Relaxed structures from a DFT study of CNH2 adsorbed on Si-terminated TiSi(210) (axes b < c < a)

They can include metastable forms and reference structures, such as a clean host or a free molecule. Learned potentials proposed many of the starting structures, and made any amorphous part.

A slab (CH2NSi32Ti32), relaxed in rev-vdW-DF2 with the first 36 atoms held:
68
Lattice="10.9641 0 0 -4.5495 8.8918 0 0 0 25" pbc="T T F"
Si -0.157 1.901 6
Si 4.657 3.206 6
Si -2.432 6.347 6
Si 2.382 7.652 6
Ti 2.087 3.151 6.142
Ti 6.984 4.295 6.142
Ti -0.188 7.597 6.142
Ti 4.709 8.741 6.142
Ti 1.447 0.019 6.636
Ti 6.344 1.162 6.636
Ti -0.828 4.465 6.636
Ti 4.069 5.608 6.636
Si 3.774 1.107 6.778
Si 8.588 2.413 6.778
Si 1.499 5.553 6.778
Si 6.313 6.859 6.778
Si 8.401 0.67 8.426
Si 2.251 1.975 8.426
Si 6.126 5.116 8.426
Si -0.024 6.421 8.426
Ti -0.319 1.92 8.568
Ti 4.578 3.064 8.568
Ti -2.594 6.366 8.568
Ti 2.303 7.51 8.568
Ti 7.73 3.234 9.062
Ti 1.663 4.377 9.062
Ti 5.455 7.68 9.062
Ti -0.612 8.823 9.062
Si 6.182 1.181 9.204
Si -0.907 4.322 9.204
Si 3.907 5.627 9.204
Si -3.182 8.768 9.204
Si -0.155 0.744 10.852
Si 3.72 3.885 10.852
Si -2.43 5.19 10.852
Si 1.445 8.331 10.852
Ti 8.233 0.71 11.024
Ti 2.174 1.819 11.034
Ti 5.956 5.139 11.034
Ti -0.102 6.269 11.044
Ti 5.327 2 11.52
Ti -0.756 3.14 11.511
Ti 3.046 6.437 11.501
Ti -3.019 7.573 11.506
Si 7.619 3.137 11.641
Si 1.515 4.344 11.624
Si 5.353 7.578 11.603
Si -0.759 8.792 11.626
Ti -2.523 5.109 13.343
Ti -0.27 0.659 13.443
Ti 3.604 3.919 13.353
Si 3.867 8.313 13.382
Ti 1.294 8.358 13.356
Si 1.342 2.744 13.477
Si 6.167 3.917 13.53
Si -0.981 7.176 13.531
Ti 2.946 0.833 13.771
Ti 7.883 1.903 13.842
Ti 0.698 5.314 13.767
Ti 5.6 6.351 13.75
Si 5.224 1.831 14.205
Si -0.888 3.332 14.227
Si 2.983 6.282 14.2
Si -3.221 7.643 14.199
C 9.713 1.625 14.955
N 8.643 1.504 15.877
H 8.502 0.571 16.274
H 8.528 2.238 16.582

A slab (CH2NSi32Ti32), relaxed in rev-vdW-DF2 with the first 36 atoms held:
68
Lattice="10.9641 0 0 -4.5495 8.8918 0 0 0 25" pbc="T T F"
Si -0.157 1.901 6
Si 4.657 3.206 6
Si -2.432 6.347 6
Si 2.382 7.652 6
Ti 2.087 3.151 6.142
Ti 6.984 4.295 6.142
Ti -0.188 7.597 6.142
Ti 4.709 8.741 6.142
Ti 1.447 0.019 6.636
Ti 6.344 1.162 6.636
Ti -0.828 4.465 6.636
Ti 4.069 5.608 6.636
Si 3.774 1.107 6.778
Si 8.588 2.413 6.778
Si 1.499 5.553 6.778
Si 6.313 6.859 6.778
Si 8.401 0.67 8.426
Si 2.251 1.975 8.426
Si 6.126 5.116 8.426
Si -0.024 6.421 8.426
Ti -0.319 1.92 8.568
Ti 4.578 3.064 8.568
Ti -2.594 6.366 8.568
Ti 2.303 7.51 8.568
Ti 7.73 3.234 9.062
Ti 1.663 4.377 9.062
Ti 5.455 7.68 9.062
Ti -0.612 8.823 9.062
Si 6.182 1.181 9.204
Si -0.907 4.322 9.204
Si 3.907 5.627 9.204
Si -3.182 8.768 9.204
Si -0.155 0.744 10.852
Si 3.72 3.885 10.852
Si -2.43 5.19 10.852
Si 1.445 8.331 10.852
Ti 8.229 0.692 11.04
Ti 2.178 1.819 11.03
Ti 5.949 5.141 11.034
Ti -0.1 6.269 11.044
Ti 5.325 1.996 11.496
Ti -0.745 3.144 11.509
Ti 3.045 6.447 11.513
Ti -3.026 7.589 11.515
Si 7.635 3.125 11.606
Si 1.518 4.349 11.621
Si 5.35 7.578 11.636
Si -0.757 8.794 11.619
Ti -2.461 5.072 13.349
Ti -0.2 0.637 13.353
Si 6.216 3.893 13.409
Ti 3.608 3.975 13.426
Ti 1.306 8.426 13.36
Si 1.308 2.726 13.506
Si -0.959 7.189 13.531
Si 3.921 8.419 13.484
Ti 0.607 5.252 13.749
Ti 2.948 0.832 13.762
Ti 7.861 1.922 13.778
Ti 5.586 6.353 13.859
Si 5.24 1.867 14.199
Si -0.935 3.169 14.196
Si 2.822 6.428 14.188
Si -3.19 7.643 14.188
C 4.054 5.24 14.952
N 5.018 5.64 15.901
H 5.568 4.888 16.328
H 4.761 6.361 16.58

A slab (CH2NSi32Ti32), relaxed in rev-vdW-DF2 with the first 36 atoms held:
68
Lattice="10.9641 0 0 -4.5495 8.8918 0 0 0 25" pbc="T T F"
Si -0.157 1.901 6
Si 4.657 3.206 6
Si -2.432 6.347 6
Si 2.382 7.652 6
Ti 2.087 3.151 6.142
Ti 6.984 4.295 6.142
Ti -0.188 7.597 6.142
Ti 4.709 8.741 6.142
Ti 1.447 0.019 6.636
Ti 6.344 1.162 6.636
Ti -0.828 4.465 6.636
Ti 4.069 5.608 6.636
Si 3.774 1.107 6.778
Si 8.588 2.413 6.778
Si 1.499 5.553 6.778
Si 6.313 6.859 6.778
Si 8.401 0.67 8.426
Si 2.251 1.975 8.426
Si 6.126 5.116 8.426
Si -0.024 6.421 8.426
Ti -0.319 1.92 8.568
Ti 4.578 3.064 8.568
Ti -2.594 6.366 8.568
Ti 2.303 7.51 8.568
Ti 7.73 3.234 9.062
Ti 1.663 4.377 9.062
Ti 5.455 7.68 9.062
Ti -0.612 8.823 9.062
Si 6.182 1.181 9.204
Si -0.907 4.322 9.204
Si 3.907 5.627 9.204
Si -3.182 8.768 9.204
Si -0.155 0.744 10.852
Si 3.72 3.885 10.852
Si -2.43 5.19 10.852
Si 1.445 8.331 10.852
Ti 8.23 0.7 11.037
Ti 2.181 1.818 11.027
Ti 5.954 5.15 11.03
Ti -0.102 6.267 11.033
Ti 5.316 1.993 11.523
Ti -0.754 3.147 11.508
Ti 3.035 6.445 11.512
Ti -3.03 7.583 11.503
Si 7.615 3.138 11.626
Si 1.523 4.345 11.61
Si 5.338 7.583 11.621
Si -0.761 8.786 11.634
Ti -0.222 0.616 13.35
Ti -2.478 5.083 13.348
Ti 1.322 8.312 13.333
Si 1.252 2.717 13.432
Ti 3.583 3.867 13.466
Si 6.208 3.929 13.483
Si -0.974 7.164 13.518
Si 3.903 8.361 13.519
Ti 0.663 5.272 13.745
Ti 2.948 0.853 13.833
Ti 7.917 1.913 13.772
Ti 5.602 6.354 13.759
Si -0.927 3.204 14.203
Si 2.953 6.297 14.179
Si -3.217 7.627 14.196
Si 5.397 1.765 14.25
C 3.755 2.26 15.011
N 3.587 3.445 15.726
H 2.694 3.58 16.207
H 4.378 3.836 16.242
